Relaxed crystal structures

Mg2Si2C2O3 (P-3m1), relaxed in r2SCAN:
{"group": "P-3m1", "cell": {"a": 3.059, "c": 10.804}, "sites": [["O", "1a", 0, 0, 0], ["Mg", "2d", "1/3", "2/3", 0.1117], ["O", "2d", "2/3", "1/3", 0.213], ["Si", "2d", "2/3", "1/3", 0.3658], ["C", "2c", 0, 0, 0.4244]]}

Mg6Si4C4O7 (P-3m1), relaxed in r2SCAN:
{"group": "P-3m1", "cell": {"a": 3.038, "c": 25.503}, "sites": [["O", "1a", 0, 0, 0], ["Mg", "2d", "1/3", "2/3", 0.0473], ["O", "2d", "2/3", "1/3", 0.0945], ["Mg", "2c", 0, 0, 0.1417], ["O", "2d", "1/3", "2/3", 0.1891], ["Mg", "2d", "2/3", "1/3", 0.2364], ["O", "2c", 0, 0, 0.2794], ["Si", "2c", 0, 0, 0.3441], ["C", "2d", "2/3", "1/3", 0.3685], ["Si", "2d", "2/3", "1/3", 0.4425], ["C", "2c", 0, 0, 0.4683]]}

Mg6Si4C4O7 (P-3m1), relaxed in PBEsol:
{"group": "P-3m1", "cell": {"a": 3.042, "c": 25.541}, "sites": [["O", "1a", 0, 0, 0], ["Mg", "2d", "1/3", "2/3", 0.0473], ["O", "2d", "2/3", "1/3", 0.0946], ["Mg", "2c", 0, 0, 0.1419], ["O", "2d", "1/3", "2/3", 0.1892], ["Mg", "2d", "2/3", "1/3", 0.2367], ["O", "2c", 0, 0, 0.2795], ["Si", "2c", 0, 0, 0.3443], ["C", "2d", "2/3", "1/3", 0.3688], ["Si", "2d", "2/3", "1/3", 0.4426], ["C", "2c", 0, 0, 0.4687]]}

AlSiO2N (Pca21), relaxed in r2SCAN:
{"group": "Pca2_1", "cell": {"a": 5.508, "b": 9.276, "c": 4.883}, "sites": [["Si", "4a", 0.4019, 0.9297, 0.2815], ["N", "4a", 0.3732, 0.9694, 0.6258], ["O", "4a", 0.4622, 0.76, 0.236], ["Al", "4a", 0.4085, 0.586, 0.3091], ["O", "4a", 0.3722, 0.5301, 0.6551]]}

AlSiO2N (Cc), relaxed in r2SCAN:
{"group": "Cc", "cell": {"a": 9.27, "b": 5.509, "c": 4.949, "beta": 87.24}, "sites": [["Si", "4a", 0.174, 0.144, 0.2815], ["Al", "4a", 0.8278, 0.1664, 0.281], ["N", "4a", 0.2215, 0.1127, 0.6063], ["O", "4a", 0.7763, 0.1261, 0.6376], ["O", "4a", 0.0092, 0.2134, 0.2396]]}

BeAlSiO3N (P21/m), relaxed in r2SCAN:
{"group": "P2_1/m", "cell": {"a": 7.313, "b": 2.896, "c": 7.489, "beta": 118.9}, "sites": [["Si", "2e", 0.7915, 0.25, 0.1836], ["Al", "2e", 0.4001, 0.25, 0.2349], ["Be", "2e", 0.8231, 0.25, 0.5837], ["O", "2e", 0.044, 0.25, 0.3473], ["N", "2e", 0.2731, 0.25, 0.9551], ["O", "2e", 0.6647, 0.25, 0.6778], ["O", "2e", 0.6779, 0.25, 0.3317]]}

Be2AlSi3O5N3 (Pm), relaxed in r2SCAN:
{"group": "Pm", "cell": {"a": 7.564, "b": 2.862, "c": 7.383, "beta": 120.6}, "sites": [["Si", "1a", 0.768, 0, 0.174], ["Si", "1a", 0.4044, 0, 0.211], ["Al", "1a", 0.8322, 0, 0.613], ["Be", "1b", 0.2371, 0.5, 0.815], ["Be", "1b", 0.583, 0.5, 0.7504], ["Si", "1b", 0.1788, 0.5, 0.3983], ["N", "1a", 0.03, 0, 0.3215], ["O", "1a", 0.3139, 0, 0.9544], ["O", "1a", 0.6619, 0, 0.7099], ["O", "1b", 0.9883, 0.5, 0.6919], ["O", "1b", 0.7024, 0.5, 0.0291], ["N", "1b", 0.3208, 0.5, 0.2765], ["N", "1a", 0.6636, 0, 0.3245], ["O", "1b", 0.3317, 0.5, 0.6544]]}

BeAlSiO3N (Pm), relaxed in r2SCAN:
{"group": "Pm", "cell": {"a": 7.517, "b": 2.903, "c": 7.397, "beta": 120.17}, "sites": [["Al", "1a", 0.768, 0, 0.174], ["Si", "1a", 0.3994, 0, 0.2343], ["Al", "1a", 0.834, 0, 0.6323], ["Be", "1b", 0.2413, 0.5, 0.8367], ["Be", "1b", 0.5866, 0.5, 0.7782], ["Si", "1b", 0.1816, 0.5, 0.4279], ["N", "1a", 0.0423, 0, 0.3549], ["O", "1a", 0.3113, 0, 0.9813], ["O", "1a", 0.6607, 0, 0.7216], ["O", "1b", 0.9851, 0.5, 0.7017], ["O", "1b", 0.6848, 0.5, 0.0309], ["N", "1b", 0.3317, 0.5, 0.3071], ["O", "1a", 0.6585, 0, 0.3456], ["O", "1b", 0.3356, 0.5, 0.6821]]}

BeAlSiO3N (P21/m), relaxed in PBEsol:
{"group": "P2_1/m", "cell": {"a": 7.339, "b": 2.903, "c": 7.503, "beta": 119.03}, "sites": [["Si", "2e", 0.7899, 0.25, 0.1825], ["Al", "2e", 0.4014, 0.25, 0.237], ["Be", "2e", 0.8251, 0.25, 0.5849], ["O", "2e", 0.0434, 0.25, 0.3461], ["N", "2e", 0.2755, 0.25, 0.9567], ["O", "2e", 0.6647, 0.25, 0.6764], ["O", "2e", 0.6791, 0.25, 0.3333]]}

BeAlSiO3N (Pca21), relaxed in r2SCAN:
{"group": "Pca2_1", "cell": {"a": 5.082, "b": 11.979, "c": 4.691}, "sites": [["Si", "4a", 0.42, 0.9375, 0.28], ["N", "4a", 0.3835, 0.9614, 0.6359], ["O", "4a", 0.5151, 0.8105, 0.2154], ["Al", "4a", 0.4202, 0.6841, 0.3356], ["O", "4a", 0.4043, 0.6542, 0.7049], ["Be", "4a", 0.9188, 0.5564, 0.3264], ["O", "4a", 0.9002, 0.5605, 0.7002]]}

BeAlSiO3N (P63/m), relaxed in r2SCAN:
{"group": "P6_3/m", "cell": {"a": 12.921, "c": 2.895}, "sites": [["Si", "6h", 0.1984, 0.9864, 0.25], ["N", "6h", 0.2118, 0.1259, 0.25], ["O", "6h", 0.3333, 0.0038, 0.25], ["Be", "6h", 0.8552, 0.3127, 0.25], ["O", "6h", 0.8804, 0.4498, 0.25], ["Al", "6h", 0.5215, 0.6469, 0.25], ["O", "6h", 0.5417, 0.7912, 0.25]]}
